Relaxed structures: Pnma MoO3(100) on Fm-3m KF(100)

1 cell of MoO3(100) on 1 of KF(100), with [001] along [011]; the film is strained by +1.2% and −4.4% in the plane and +1.0% along its normal. The learned potential PET-MAD placed the film on the substrate, for up to three pairs of terminations. DFT then relaxed up to 6 Å on each side of the interface, with the rest of the substrate held and the rest of the film rigid, and the same atoms of each slab alone.

The interface (7 F, 7 K, 6 Mo and 18 O atoms), relaxed in r2SCAN+rVV10:
38
Lattice="3.7311 0 0 0 3.7311 0 0 0 53.76" pbc="T T F"
K 0 0 7.28
F 1.865 1.864 7.302
F 0.004 0.005 9.914
K 1.875 1.873 9.926
K 0 0 12.57
F 1.866 1.866 12.57
F 0 0 15.208
K 1.866 1.866 15.208
K 0 0 17.846
F 1.866 1.866 17.846
K 1.867 1.865 20.493
F 0.001 3.73 20.515
F 1.867 1.864 23.131
K 0.003 3.73 23.144
O 3.687 3.72 26.01
Mo 3.621 3.723 27.675
O 1.87 0.045 27.996
O 0.075 1.89 28.173
O 0.041 0.028 30.135
O 1.98 1.91 30.311
Mo 0.235 1.864 30.639
O 0.172 1.864 32.303
O 2.038 3.719 32.924
Mo 2.104 3.727 34.594
O 0.121 0.099 34.901
O 1.922 1.92 35.103
O 1.924 0.037 37.021
O 3.722 1.866 37.226
Mo 1.738 1.946 37.533
O 1.803 1.948 39.202
O 3.67 0.077 39.774
Mo 3.604 0.077 41.443
O 1.854 0.076 41.767
O 0.046 1.941 41.939
O 0.014 0.079 43.893
O 1.94 1.962 44.09
Mo 0.179 1.912 44.408
O 0.118 1.907 46.07

The strained slab of Pnma MoO3(100) alone (6 Mo and 18 O atoms), relaxed in r2SCAN+rVV10:
24
Lattice="3.7311 0 0 0 3.7311 0 0 0 33.6" pbc="T T F"
O 3.698 3.717 6.823
Mo 3.632 3.723 8.485
O 1.879 0.064 8.805
O 0.083 1.901 8.995
O 0.054 0.034 10.945
O 1.989 1.922 11.129
Mo 0.241 1.862 11.451
O 0.171 1.862 13.117
O 2.036 3.717 13.738
Mo 2.103 3.725 15.408
O 0.119 0.097 15.715
O 1.92 1.918 15.917
O 1.923 0.035 17.835
O 3.721 1.865 18.04
Mo 1.737 1.944 18.347
O 1.802 1.946 20.016
O 3.669 0.076 20.588
Mo 3.603 0.075 22.257
O 1.853 0.074 22.581
O 0.044 1.939 22.753
O 0.012 0.077 24.707
O 1.939 1.961 24.904
Mo 0.177 1.91 25.222
O 0.117 1.906 26.884
